Relaxed structures from a DFT study of the coincidence interface of Ru(0001) with TiN(001)

They can include metastable forms and reference structures, such as a clean host or a free molecule. Learned potentials proposed many of the starting structures, and made any amorphous part.

A slab (N44Ru64Ti44), relaxed in r2SCAN with the first 22 atoms held:
152
Lattice="-2.7043 9.368 0 -10.8172 0 0 0 0 27.9953" pbc="T T F"
N 0 0 21.995
Ti -2.09 0.426 21.995
N -4.179 0.852 21.995
Ti -6.269 1.277 21.995
N -8.359 1.703 21.995
Ti -10.448 2.129 21.995
N -1.721 2.555 21.995
Ti -3.811 2.981 21.995
N -5.9 3.407 21.995
Ti -7.99 3.832 21.995
N -10.08 4.258 21.995
Ti -1.352 4.684 21.995
N -3.442 5.11 21.995
Ti -5.532 5.536 21.995
N -7.621 5.961 21.995
Ti -9.711 6.387 21.995
N -11.801 6.813 21.995
Ti -3.073 7.239 21.995
N -5.163 7.665 21.995
Ti -7.252 8.091 21.995
N -9.342 8.516 21.995
Ti -11.432 8.942 21.995
Ru -10.539 7.603 7.149
Ru -9.198 0.582 7.171
Ru -6.465 0.577 7.163
Ru -3.757 0.573 7.194
Ru -1.071 0.576 7.227
Ru -10.555 2.916 7.198
Ru -7.827 2.919 7.163
Ru -5.106 2.916 7.192
Ru -2.418 2.912 7.23
Ru -3.765 5.248 7.211
Ru -11.902 5.25 7.207
Ru -9.187 5.259 7.156
Ru -6.456 5.258 7.181
Ru -7.811 7.602 7.171
Ru -5.109 7.592 7.197
Ru -2.431 7.593 7.211
Ru -7.847 1.346 9.19
Ru -5.097 1.362 9.231
Ru -9.204 3.694 9.209
Ru -6.455 3.693 9.212
Ru -10.547 6.04 9.214
Ru -7.826 6.027 9.197
Ru -11.895 8.39 9.226
Ru -9.189 8.368 9.183
Ru -6.449 8.393 9.237
Ru -10.548 1.365 9.261
Ru -2.413 1.357 9.287
Ru -3.756 3.689 9.276
Ru -1.073 3.696 9.276
Ru -5.103 6.043 9.253
Ru -2.422 6.037 9.267
Ru -3.772 8.388 9.27
Ru -6.468 0.562 11.237
Ru -7.8 7.601 11.244
Ru -7.841 2.902 11.25
Ru -9.217 5.244 11.291
Ru -6.447 5.26 11.297
Ru -10.566 7.591 11.313
Ru -9.218 0.584 11.366
Ru -3.781 0.579 11.433
Ru -10.552 2.945 11.442
Ru -5.106 2.919 11.394
Ru -3.773 5.232 11.428
Ru -11.886 5.286 11.415
Ru -5.128 7.594 11.411
Ru -2.408 7.62 11.381
Ru -1.067 0.572 11.457
Ru -2.412 2.89 11.492
Ru -7.837 6.046 13.248
Ru -9.161 8.374 13.238
Ru -7.807 1.365 13.295
Ru -6.536 3.696 13.338
Ru -5.273 1.337 13.53
Ru -9.091 3.742 13.461
Ru -2.38 6.108 13.468
Ru -3.698 8.353 13.491
Ru -11.871 3.849 13.642
Ru -10.433 6.109 13.639
Ru -6.593 8.335 13.623
Ru -2.384 1.208 13.651
Ru -10.51 1.467 13.679
Ru -3.768 3.564 13.674
Ru -5.156 5.967 13.657
Ru -11.84 8.451 13.671
Ti -7.543 5.936 15.639
Ti -9.399 8.574 15.625
Ti -4.127 0.823 15.738
N -6.219 1.297 15.728
Ti -8.414 1.761 15.673
Ti -5.83 3.356 15.699
N -8.016 3.825 15.718
Ti -10.119 4.272 15.73
Ti -3.438 5.159 15.735
N -9.759 6.356 15.733
Ti -5.118 7.7 15.733
N -7.2 8.12 15.741
N -2.097 0.489 15.789
N -10.452 2.046 15.783
Ti -1.726 2.552 15.756
N -3.794 3.057 15.789
N -1.339 4.61 15.784
N -5.496 5.59 15.762
Ti -11.844 6.77 15.752
N -3.075 7.241 15.826
N -11.455 8.887 15.763
Ti -2.702 9.312 15.767
N -4.179 0.857 17.826
Ti -6.268 1.269 17.847
N -8.347 1.698 17.802
N -1.717 2.552 17.843
N -5.902 3.412 17.807
Ti -7.986 3.84 17.844
N -10.072 4.251 17.821
N -3.439 5.114 17.835
N -7.623 5.964 17.791
Ti -9.699 6.397 17.825
N -11.795 6.801 17.835
N -5.163 7.675 17.831
Ti -7.26 8.081 17.838
N -9.335 8.511 17.793
N -13.517 9.361 17.843
Ti -2.097 0.446 17.891
Ti -10.434 2.1 17.87
Ti -3.814 3.009 17.876
Ti -12.158 4.657 17.886
Ti -5.533 5.551 17.863
Ti -3.073 7.236 17.892
Ti -11.417 8.93 17.861
Ti -4.183 0.849 19.941
Ti -8.352 1.708 19.937
Ti -1.719 2.556 19.947
Ti -5.904 3.4 19.935
Ti -10.072 4.257 19.94
Ti -3.447 5.112 19.946
Ti -7.624 5.959 19.937
Ti -11.79 6.808 19.944
Ti -5.169 7.666 19.944
Ti -9.339 8.519 19.939
Ti -13.513 9.367 19.947
N -2.088 0.425 19.996
N -6.269 1.275 19.981
N -10.444 2.13 19.987
N -3.812 2.98 19.989
N -7.987 3.833 19.981
N -12.167 4.684 19.994
N -5.535 5.534 19.983
N -9.706 6.388 19.975
N -3.071 7.238 20.002
N -7.255 8.088 19.978
N -11.426 8.943 19.982

A periodic cell (N44Ru96Ti44), relaxed in r2SCAN with the first 38 atoms held:
184
Lattice="-2.7043 9.368 0 -10.8172 0 0 -0.429 -0.5017 21.4518" pbc="T T T"
Ru -6.169 0.293 1.012
Ru -3.477 0.538 1.045
Ru -7.546 2.673 1.003
Ru -8.953 5.018 1.04
Ru -3.407 5.162 1.017
Ru -7.522 7.28 1.045
Ru -4.799 7.563 1.004
Ru -1.977 2.789 1.058
Ru -0.594 0.414 1.151
Ru -4.868 2.747 1.183
Ru -6.193 5.008 1.183
Ru -10.296 7.384 1.209
Ru -12.857 7.419 1.335
Ru -8.88 0.386 1.368
Ru -10.228 2.742 1.431
Ru -11.549 5.067 1.425
Ti -6.295 1.341 20.322
N -5.931 3.42 20.312
Ti -7.97 3.885 20.334
N -7.658 6.037 20.347
N -5.206 7.596 20.342
Ti -7.273 8.098 20.336
N -9.36 8.602 20.344
N -10.891 -0.011 20.423
Ti -2.168 0.465 20.365
N -4.2 0.799 20.35
N -8.354 1.766 20.363
N -1.807 2.53 20.4
Ti -3.884 2.95 20.359
N -10.05 4.297 20.397
N -3.506 5.061 20.37
Ti -5.56 5.494 20.35
Ti -9.69 6.379 20.362
N -11.797 6.827 20.419
Ti -3.165 7.312 20.402
Ti -11.394 8.887 20.41
Ti -10.408 2.086 20.46
Ti -12.274 4.745 20.455
Ru -4.795 1.175 3.201
Ru -2.083 1.175 3.24
Ru -7.5 5.832 3.227
Ru -4.796 5.889 3.226
Ru -8.835 8.173 3.214
Ru -6.152 8.229 3.17
Ru -7.467 1.167 3.281
Ru -8.825 3.53 3.336
Ru -6.158 3.5 3.255
Ru -3.441 3.528 3.253
Ru -3.461 8.204 3.274
Ru -10.218 1.183 3.419
Ru -11.589 3.514 3.415
Ru -10.179 5.875 3.363
Ru -2.121 5.862 3.364
Ru -11.556 8.215 3.4
Ru -6.133 0.387 5.379
Ru -3.442 0.393 5.384
Ru -0.762 0.384 5.448
Ru -7.493 2.729 5.4
Ru -4.789 2.733 5.395
Ru -2.119 2.717 5.426
Ru -8.844 5.082 5.413
Ru -6.134 5.083 5.395
Ru -3.466 5.07 5.406
Ru -10.199 7.429 5.432
Ru -7.485 7.424 5.377
Ru -4.808 7.424 5.386
Ru -8.85 0.405 5.468
Ru -10.204 2.747 5.478
Ru -11.561 5.091 5.473
Ru -12.927 7.426 5.47
Ru -7.506 1.175 7.547
Ru -4.778 1.177 7.511
Ru -6.145 3.513 7.507
Ru -7.501 5.856 7.502
Ru -8.855 8.198 7.512
Ru -6.126 8.219 7.533
Ru -10.22 1.179 7.603
Ru -2.08 1.18 7.595
Ru -11.572 3.52 7.585
Ru -8.861 3.522 7.566
Ru -3.422 3.533 7.575
Ru -10.213 5.874 7.58
Ru -4.77 5.887 7.555
Ru -2.1 5.87 7.585
Ru -11.573 8.216 7.6
Ru -3.447 8.21 7.596
Ru -6.148 0.388 9.579
Ru -7.526 2.728 9.615
Ru -4.766 2.741 9.617
Ru -8.88 5.073 9.643
Ru -6.115 5.088 9.567
Ru -7.486 7.419 9.562
Ru -3.427 0.399 9.709
Ru -11.547 5.103 9.725
Ru -3.446 5.075 9.729
Ru -10.239 7.436 9.698
Ru -4.805 7.429 9.742
Ru -8.87 0.43 9.764
Ru -0.736 0.374 9.811
Ru -2.092 2.714 9.755
Ru -10.205 2.771 9.751
Ru -12.91 7.428 9.78
Ru -7.477 5.86 11.55
Ru -4.849 1.184 11.648
Ru -6.155 3.535 11.556
Ru -8.825 8.217 11.611
Ru -7.411 1.219 11.767
Ru -11.509 3.596 11.797
Ru -2.016 5.856 11.799
Ru -6.294 8.189 11.833
Ru -10.181 1.323 11.934
Ru -8.751 3.586 11.938
Ru -4.911 5.815 11.923
Ru -3.408 8.066 11.937
Ru -2.087 1.041 11.977
Ru -3.479 3.443 11.965
Ru -10.156 5.931 11.977
Ru -11.534 8.311 11.967
Ti -4.145 0.797 14.032
N -6.329 1.282 14.014
Ti -5.852 3.366 13.978
N -8.078 3.811 14.034
N -5.504 5.578 14.033
Ti -7.716 6.027 13.973
N -7.235 8.12 14.01
Ti -9.437 8.592 14.02
Ti -10.854 0.009 14.096
N -2.104 0.512 14.092
Ti -8.436 1.73 14.069
N -10.469 2.071 14.084
Ti -1.75 2.614 14.082
N -3.804 3.047 14.064
Ti -10.157 4.224 14.098
N -12.197 4.688 14.12
Ti -3.426 5.159 14.074
N -9.773 6.343 14.068
Ti -11.832 6.767 14.11
N -3.11 7.309 14.082
Ti -5.142 7.643 14.068
N -11.471 8.874 14.088
N -4.212 0.865 16.128
Ti -6.301 1.303 16.139
N -5.935 3.419 16.103
Ti -8.015 3.865 16.122
Ti -5.563 5.521 16.124
N -7.647 5.968 16.11
Ti -7.283 8.086 16.138
N -9.367 8.521 16.131
N -10.843 0.008 16.185
Ti -2.119 0.465 16.173
N -8.388 1.708 16.159
Ti -10.479 2.105 16.199
N -1.745 2.568 16.185
Ti -3.832 2.994 16.154
N -10.109 4.258 16.185
Ti -12.199 4.696 16.208
N -3.467 5.127 16.172
Ti -9.738 6.385 16.162
N -11.829 6.815 16.185
Ti -3.103 7.283 16.197
N -5.191 7.678 16.155
Ti -11.461 8.912 16.183
Ti -4.207 0.825 18.236
N -6.297 1.293 18.247
Ti -5.928 3.413 18.224
N -8.018 3.851 18.246
N -5.564 5.54 18.247
Ti -7.648 6.004 18.232
N -7.283 8.1 18.248
Ti -9.37 8.564 18.249
N -8.76 -0.413 18.3
Ti -10.843 0.023 18.295
N -2.119 0.431 18.278
Ti -8.389 1.724 18.269
N -10.48 2.141 18.322
Ti -1.746 2.588 18.31
N -3.843 2.982 18.261
Ti -10.112 4.243 18.308
N -12.192 4.689 18.329
Ti -3.477 5.115 18.279
N -9.739 6.401 18.272
Ti -11.825 6.806 18.293
N -3.098 7.244 18.305
Ti -5.19 7.643 18.26

A periodic cell (N44Ru95Ti44), relaxed in r2SCAN with the first 38 atoms held:
183
Lattice="-2.7043 9.368 0 -10.8172 0 0 -0.429 -0.5017 21.4518" pbc="T T T"
Ru -6.169 0.293 1.012
Ru -3.477 0.538 1.045
Ru -7.546 2.673 1.003
Ru -8.953 5.018 1.04
Ru -3.407 5.162 1.017
Ru -7.522 7.28 1.045
Ru -4.799 7.563 1.004
Ru -1.977 2.789 1.058
Ru -0.594 0.414 1.151
Ru -4.868 2.747 1.183
Ru -6.193 5.008 1.183
Ru -10.296 7.384 1.209
Ru -12.857 7.419 1.335
Ru -8.88 0.386 1.368
Ru -10.228 2.742 1.431
Ru -11.549 5.067 1.425
Ti -6.295 1.341 20.322
N -5.931 3.42 20.312
Ti -7.97 3.885 20.334
N -7.658 6.037 20.347
N -5.206 7.596 20.342
Ti -7.273 8.098 20.336
N -9.36 8.602 20.344
N -10.891 -0.011 20.423
Ti -2.168 0.465 20.365
N -4.2 0.799 20.35
N -8.354 1.766 20.363
N -1.807 2.53 20.4
Ti -3.884 2.95 20.359
N -10.05 4.297 20.397
N -3.506 5.061 20.37
Ti -5.56 5.494 20.35
Ti -9.69 6.379 20.362
N -11.797 6.827 20.419
Ti -3.165 7.312 20.402
Ti -11.394 8.887 20.41
Ti -10.408 2.086 20.46
Ti -12.274 4.745 20.455
Ru -4.788 1.171 3.204
Ru -2.076 1.17 3.249
Ru -7.493 5.827 3.231
Ru -4.788 5.882 3.232
Ru -8.828 8.169 3.222
Ru -6.145 8.224 3.18
Ru -7.458 1.161 3.287
Ru -8.816 3.524 3.341
Ru -6.146 3.498 3.274
Ru -3.432 3.523 3.259
Ru -3.453 8.197 3.283
Ru -10.209 1.179 3.428
Ru -11.579 3.51 3.426
Ru -10.169 5.867 3.372
Ru -2.116 5.855 3.376
Ru -11.547 8.21 3.407
Ru -6.12 0.38 5.409
Ru -3.429 0.382 5.396
Ru -7.477 2.72 5.41
Ru -4.775 2.723 5.408
Ru -2.104 2.706 5.44
Ru -8.831 5.067 5.44
Ru -6.12 5.07 5.407
Ru -3.451 5.058 5.441
Ru -10.184 7.419 5.446
Ru -7.472 7.413 5.389
Ru -4.794 7.41 5.4
Ru -8.832 0.397 5.479
Ru -0.748 0.372 5.458
Ru -10.185 2.738 5.494
Ru -11.547 5.08 5.487
Ru -12.912 7.413 5.481
Ru -4.757 1.171 7.538
Ru -6.123 3.495 7.543
Ru -7.472 5.833 7.524
Ru -8.836 8.183 7.528
Ru -6.106 8.205 7.548
Ru -10.197 1.161 7.618
Ru -7.487 1.172 7.582
Ru -2.059 1.164 7.614
Ru -11.551 3.507 7.601
Ru -8.826 3.496 7.595
Ru -3.413 3.507 7.601
Ru -10.19 5.858 7.599
Ru -4.765 5.858 7.584
Ru -2.084 5.851 7.609
Ru -11.551 8.201 7.609
Ru -3.424 8.185 7.611
Ru -6.122 0.369 9.603
Ru -6.081 5.002 9.634
Ru -7.458 7.406 9.568
Ru -3.392 0.386 9.715
Ru -7.431 2.743 9.681
Ru -4.794 2.76 9.677
Ru -8.844 5.05 9.668
Ru -11.515 5.081 9.739
Ru -10.212 7.423 9.709
Ru -0.704 0.339 9.814
Ru -8.837 0.417 9.78
Ru -10.176 2.748 9.757
Ru -2.06 2.7 9.774
Ru -3.432 5.045 9.774
Ru -12.876 7.405 9.802
Ru -4.788 7.405 9.757
Ru -7.436 5.853 11.559
Ru -8.783 8.157 11.63
Ru -4.814 1.162 11.654
Ru -7.358 1.207 11.805
Ru -11.432 3.573 11.813
Ru -12.803 5.798 11.837
Ru -6.265 8.209 11.822
Ru -10.123 1.304 11.918
Ru -3.477 3.418 11.946
Ru -8.701 3.59 11.925
Ru -4.894 5.748 11.904
Ru -2.044 1.017 11.978
Ru -10.12 5.927 11.989
Ru -3.402 7.993 11.965
Ru -11.483 8.329 11.969
N -6.344 1.318 13.937
Ti -5.948 3.412 13.874
Ti -4.141 0.818 14.028
N -3.828 3.062 14.027
N -8.062 3.83 13.999
N -5.527 5.569 13.992
Ti -7.732 6.056 13.978
N -7.249 8.139 14.001
Ti -9.44 8.607 14.017
Ti -10.873 0.024 14.084
N -2.108 0.521 14.084
Ti -8.448 1.735 14.059
N -10.478 2.089 14.074
Ti -1.75 2.626 14.068
Ti -10.15 4.234 14.093
N -12.216 4.715 14.075
Ti -3.448 5.145 14.068
N -9.784 6.359 14.069
Ti -11.844 6.792 14.111
N -3.123 7.316 14.077
Ti -5.156 7.642 14.058
N -11.479 8.89 14.083
N -5.942 3.426 16.024
N -4.223 0.88 16.114
Ti -6.304 1.327 16.099
N -8.394 1.719 16.149
Ti -3.856 3.003 16.11
Ti -8.024 3.871 16.108
Ti -5.574 5.52 16.096
N -7.655 5.977 16.102
N -5.2 7.682 16.147
Ti -7.29 8.102 16.132
N -9.374 8.536 16.124
N -10.851 0.017 16.178
Ti -2.124 0.476 16.167
Ti -10.486 2.116 16.189
N -1.756 2.58 16.173
N -10.117 4.268 16.176
Ti -12.209 4.704 16.192
N -3.479 5.132 16.159
Ti -9.748 6.393 16.157
N -11.839 6.825 16.18
Ti -3.114 7.287 16.188
Ti -11.468 8.926 16.178
Ti -4.212 0.835 18.224
N -6.301 1.302 18.229
N -3.849 2.986 18.245
Ti -5.932 3.419 18.212
N -8.019 3.855 18.236
N -5.569 5.541 18.235
Ti -7.65 6.007 18.224
N -7.287 8.106 18.242
Ti -9.372 8.572 18.243
N -8.763 -0.407 18.296
Ti -10.85 0.029 18.291
N -2.123 0.435 18.273
Ti -8.39 1.728 18.262
N -10.484 2.146 18.315
Ti -1.753 2.593 18.301
Ti -10.114 4.247 18.3
N -12.198 4.694 18.319
Ti -3.484 5.112 18.267
N -9.742 6.405 18.268
Ti -11.83 6.811 18.287
N -3.103 7.247 18.298
Ti -5.195 7.643 18.254

A periodic cell (N44Ru95Ti44), relaxed in r2SCAN with the first 38 atoms held:
183
Lattice="-2.7043 9.368 0 -10.8172 0 0 -0.429 -0.5017 21.4518" pbc="T T T"
Ru -6.169 0.293 1.012
Ru -3.477 0.538 1.045
Ru -7.546 2.673 1.003
Ru -8.953 5.018 1.04
Ru -3.407 5.162 1.017
Ru -7.522 7.28 1.045
Ru -4.799 7.563 1.004
Ru -1.977 2.789 1.058
Ru -0.594 0.414 1.151
Ru -4.868 2.747 1.183
Ru -6.193 5.008 1.183
Ru -10.296 7.384 1.209
Ru -12.857 7.419 1.335
Ru -8.88 0.386 1.368
Ru -10.228 2.742 1.431
Ru -11.549 5.067 1.425
Ti -6.295 1.341 20.322
N -5.931 3.42 20.312
Ti -7.97 3.885 20.334
N -7.658 6.037 20.347
N -5.206 7.596 20.342
Ti -7.273 8.098 20.336
N -9.36 8.602 20.344
N -10.891 -0.011 20.423
Ti -2.168 0.465 20.365
N -4.2 0.799 20.35
N -8.354 1.766 20.363
N -1.807 2.53 20.4
Ti -3.884 2.95 20.359
N -10.05 4.297 20.397
N -3.506 5.061 20.37
Ti -5.56 5.494 20.35
Ti -9.69 6.379 20.362
N -11.797 6.827 20.419
Ti -3.165 7.312 20.402
Ti -11.394 8.887 20.41
Ti -10.408 2.086 20.46
Ti -12.274 4.745 20.455
Ru -4.778 1.173 3.219
Ru -2.065 1.168 3.242
Ru -7.484 5.827 3.238
Ru -4.78 5.88 3.235
Ru -8.819 8.165 3.217
Ru -6.138 8.221 3.174
Ru -7.452 1.157 3.29
Ru -8.807 3.517 3.342
Ru -6.143 3.493 3.261
Ru -3.424 3.518 3.253
Ru -3.447 8.196 3.282
Ru -10.199 1.176 3.428
Ru -11.575 3.506 3.426
Ru -10.162 5.867 3.369
Ru -2.101 5.855 3.378
Ru -11.538 8.207 3.407
Ru -6.103 0.371 5.389
Ru -3.411 0.377 5.392
Ru -7.462 2.711 5.421
Ru -4.755 2.714 5.409
Ru -8.816 5.066 5.425
Ru -6.104 5.066 5.402
Ru -3.434 5.051 5.415
Ru -10.168 7.414 5.45
Ru -7.457 7.411 5.401
Ru -4.775 7.406 5.4
Ru -8.815 0.386 5.484
Ru -0.731 0.366 5.457
Ru -10.172 2.73 5.493
Ru -2.087 2.697 5.458
Ru -11.528 5.074 5.486
Ru -12.893 7.408 5.484
Ru -4.736 1.147 7.541
Ru -6.098 3.476 7.522
Ru -7.462 5.834 7.512
Ru -8.811 8.186 7.542
Ru -6.081 8.196 7.549
Ru -7.449 1.141 7.578
Ru -2.037 1.149 7.616
Ru -10.17 1.153 7.619
Ru -11.528 3.493 7.604
Ru -8.809 3.492 7.584
Ru -3.392 3.503 7.599
Ru -2.052 5.839 7.607
Ru -10.169 5.856 7.597
Ru -4.721 5.862 7.566
Ru -11.52 8.185 7.626
Ru -3.395 8.182 7.615
Ru -6.048 0.383 9.648
Ru -6.065 5.067 9.551
Ru -7.429 7.388 9.58
Ru -3.412 0.395 9.716
Ru -4.695 2.647 9.665
Ru -7.462 2.683 9.653
Ru -8.826 5.047 9.655
Ru -3.404 5.046 9.75
Ru -11.484 5.062 9.746
Ru -0.663 0.337 9.811
Ru -8.797 0.395 9.784
Ru -10.13 2.733 9.75
Ru -2.042 2.675 9.781
Ru -12.843 7.366 9.819
Ru -10.166 7.421 9.753
Ru -4.73 7.399 9.75
Ru -6.071 3.536 11.546
Ru -7.406 5.794 11.557
Ru -8.708 8.204 11.68
Ru -11.419 3.522 11.797
Ru -6.187 8.157 11.781
Ru -7.228 1.214 11.876
Ru -10.057 1.278 11.915
Ru -3.449 3.37 11.937
Ru -12.784 5.723 11.874
Ru -4.876 5.817 11.923
Ru -2.012 1.02 11.961
Ru -8.68 3.556 11.968
Ru -10.061 5.931 11.972
Ru -3.339 8.002 11.965
Ru -11.444 8.292 11.96
Ti -4.235 0.86 13.909
N -7.302 8.165 13.931
N -6.36 1.312 13.974
N -3.856 3.04 14.019
Ti -5.934 3.411 13.966
N -8.104 3.831 14.044
N -5.541 5.607 14.024
Ti -7.751 6.073 13.973
Ti -9.467 8.605 14.032
Ti -10.89 0.05 14.08
N -2.144 0.542 14.056
Ti -8.465 1.725 14.074
N -10.503 2.107 14.075
Ti -1.781 2.628 14.071
Ti -10.178 4.239 14.102
N -12.246 4.74 14.056
Ti -3.474 5.157 14.067
N -9.801 6.361 14.069
Ti -11.87 6.811 14.107
N -3.143 7.34 14.087
Ti -5.175 7.673 14.058
N -11.502 8.898 14.088
Ti -2.159 0.483 16.135
N -4.239 0.881 16.051
Ti -6.33 1.322 16.129
Ti -3.865 2.993 16.122
N -5.959 3.436 16.098
Ti -8.042 3.876 16.122
Ti -5.591 5.544 16.116
N -7.671 5.989 16.105
N -5.223 7.703 16.138
Ti -7.306 8.133 16.105
N -9.392 8.541 16.13
N -10.873 0.029 16.177
N -8.415 1.724 16.158
Ti -10.504 2.126 16.191
N -1.775 2.586 16.17
N -10.136 4.275 16.179
Ti -12.229 4.718 16.186
N -3.496 5.139 16.159
Ti -9.758 6.394 16.159
N -11.855 6.832 16.178
Ti -3.132 7.305 16.187
Ti -11.488 8.928 16.181
Ti -4.219 0.836 18.219
N -6.306 1.301 18.237
N -3.855 2.987 18.248
Ti -5.938 3.424 18.218
N -8.03 3.86 18.244
N -5.577 5.549 18.242
Ti -7.658 6.018 18.226
Ti -5.203 7.653 18.249
N -7.295 8.112 18.233
Ti -9.38 8.568 18.244
N -8.773 -0.405 18.298
Ti -10.862 0.035 18.291
N -2.134 0.44 18.263
Ti -8.396 1.727 18.265
N -10.494 2.15 18.317
Ti -1.765 2.592 18.296
Ti -10.127 4.252 18.301
N -12.207 4.697 18.316
Ti -3.488 5.116 18.268
N -9.751 6.41 18.27
Ti -11.84 6.817 18.286
N -3.112 7.252 18.298

A periodic cell (N44Ru95Ti44), relaxed in r2SCAN with the first 38 atoms held:
183
Lattice="-2.7043 9.368 0 -10.8172 0 0 -0.429 -0.5017 21.4518" pbc="T T T"
Ru -6.169 0.293 1.012
Ru -3.477 0.538 1.045
Ru -7.546 2.673 1.003
Ru -8.953 5.018 1.04
Ru -3.407 5.162 1.017
Ru -7.522 7.28 1.045
Ru -4.799 7.563 1.004
Ru -1.977 2.789 1.058
Ru -0.594 0.414 1.151
Ru -4.868 2.747 1.183
Ru -6.193 5.008 1.183
Ru -10.296 7.384 1.209
Ru -12.857 7.419 1.335
Ru -8.88 0.386 1.368
Ru -10.228 2.742 1.431
Ru -11.549 5.067 1.425
Ti -6.295 1.341 20.322
N -5.931 3.42 20.312
Ti -7.97 3.885 20.334
N -7.658 6.037 20.347
N -5.206 7.596 20.342
Ti -7.273 8.098 20.336
N -9.36 8.602 20.344
N -10.891 -0.011 20.423
Ti -2.168 0.465 20.365
N -4.2 0.799 20.35
N -8.354 1.766 20.363
N -1.807 2.53 20.4
Ti -3.884 2.95 20.359
N -10.05 4.297 20.397
N -3.506 5.061 20.37
Ti -5.56 5.494 20.35
Ti -9.69 6.379 20.362
N -11.797 6.827 20.419
Ti -3.165 7.312 20.402
Ti -11.394 8.887 20.41
Ti -10.408 2.086 20.46
Ti -12.274 4.745 20.455
Ru -4.782 1.171 3.204
Ru -2.068 1.171 3.243
Ru -7.489 5.825 3.235
Ru -4.78 5.883 3.23
Ru -8.824 8.167 3.219
Ru -6.137 8.225 3.176
Ru -7.455 1.159 3.285
Ru -8.811 3.522 3.336
Ru -6.144 3.496 3.262
Ru -3.425 3.523 3.254
Ru -3.447 8.2 3.285
Ru -10.207 1.178 3.427
Ru -11.573 3.511 3.431
Ru -10.164 5.87 3.363
Ru -2.106 5.857 3.379
Ru -11.543 8.21 3.405
Ru -6.11 0.376 5.381
Ru -3.414 0.381 5.39
Ru -7.469 2.718 5.403
Ru -4.76 2.72 5.398
Ru -2.091 2.704 5.446
Ru -8.821 5.071 5.427
Ru -6.106 5.071 5.4
Ru -3.435 5.054 5.43
Ru -10.178 7.418 5.442
Ru -7.46 7.413 5.378
Ru -4.777 7.409 5.404
Ru -8.83 0.392 5.475
Ru -0.737 0.373 5.473
Ru -10.183 2.734 5.487
Ru -11.538 5.078 5.483
Ru -12.902 7.414 5.482
Ru -4.745 1.155 7.512
Ru -6.11 3.491 7.51
Ru -7.468 5.836 7.513
Ru -8.826 8.177 7.518
Ru -6.081 8.202 7.537
Ru -10.186 1.168 7.636
Ru -7.472 1.155 7.551
Ru -2.04 1.172 7.629
Ru -11.535 3.505 7.623
Ru -8.827 3.508 7.571
Ru -3.379 3.511 7.607
Ru -2.056 5.848 7.631
Ru -10.175 5.858 7.582
Ru -4.722 5.866 7.572
Ru -11.54 8.195 7.616
Ru -3.402 8.187 7.627
Ru -6.115 0.354 9.583
Ru -7.483 2.706 9.624
Ru -4.738 2.705 9.618
Ru -6.069 5.064 9.564
Ru -7.44 7.403 9.555
Ru -3.381 0.364 9.706
Ru -11.486 5.03 9.748
Ru -8.851 5.055 9.67
Ru -10.209 7.418 9.731
Ru -0.686 0.337 9.847
Ru -8.827 0.412 9.771
Ru -2.003 2.705 9.831
Ru -10.189 2.775 9.757
Ru -3.395 5.039 9.787
Ru -12.857 7.373 9.826
Ru -4.742 7.392 9.773
Ru -7.422 5.854 11.542
Ru -4.801 1.131 11.624
Ru -6.114 3.518 11.553
Ru -8.771 8.175 11.639
Ru -7.381 1.207 11.779
Ru -6.236 8.158 11.804
Ru -10.173 1.399 11.922
Ru -8.65 3.587 11.926
Ru -12.706 5.524 11.922
Ru -4.884 5.77 11.929
Ru -2.07 0.947 11.987
Ru -3.523 3.378 11.954
Ru -10.046 5.965 11.964
Ru -3.317 7.897 12.002
Ru -11.482 8.362 11.969
Ti -4.165 0.815 14.031
N -6.354 1.296 14.022
N -10.515 2.143 14.012
Ti -1.753 2.638 14.022
Ti -5.892 3.375 13.999
N -8.088 3.825 14.032
Ti -10.194 4.23 14.05
N -12.223 4.72 13.996
N -5.525 5.586 14.04
Ti -7.746 6.031 13.98
N -7.263 8.13 14.016
Ti -9.443 8.614 14.034
Ti -10.884 0.047 14.061
N -2.118 0.519 14.083
Ti -8.452 1.744 14.064
N -3.826 3.051 14.057
Ti -3.464 5.146 14.082
N -9.791 6.362 14.06
Ti -11.856 6.814 14.07
N -3.128 7.331 14.092
Ti -5.168 7.645 14.072
N -11.489 8.911 14.08
N -4.224 0.875 16.126
Ti -6.321 1.315 16.142
N -1.763 2.585 16.144
Ti -3.836 2.994 16.142
N -5.95 3.426 16.11
Ti -8.045 3.878 16.112
N -10.128 4.275 16.147
Ti -5.578 5.526 16.128
N -7.664 5.977 16.11
Ti -9.758 6.394 16.14
Ti -7.297 8.095 16.139
N -9.383 8.534 16.133
N -10.859 0.029 16.166
Ti -2.127 0.481 16.157
N -8.409 1.724 16.151
Ti -10.499 2.129 16.174
Ti -12.214 4.726 16.179
N -3.481 5.137 16.162
N -11.845 6.83 16.163
Ti -3.112 7.3 16.185
N -5.206 7.687 16.154
Ti -11.484 8.927 16.172
Ti -4.212 0.832 18.233
N -6.306 1.299 18.247
Ti -5.938 3.419 18.219
N -8.028 3.856 18.243
N -5.572 5.545 18.248
Ti -7.658 6.009 18.23
N -7.291 8.105 18.247
Ti -9.38 8.571 18.245
N -8.77 -0.406 18.294
Ti -10.853 0.036 18.288
N -2.125 0.439 18.27
Ti -8.402 1.732 18.262
N -10.489 2.15 18.308
Ti -1.75 2.596 18.292
N -3.847 2.986 18.256
Ti -10.125 4.248 18.288
N -12.2 4.696 18.311
Ti -3.476 5.115 18.266
N -9.749 6.405 18.264
Ti -11.835 6.81 18.282
N -3.104 7.251 18.296
Ti -5.195 7.646 18.257
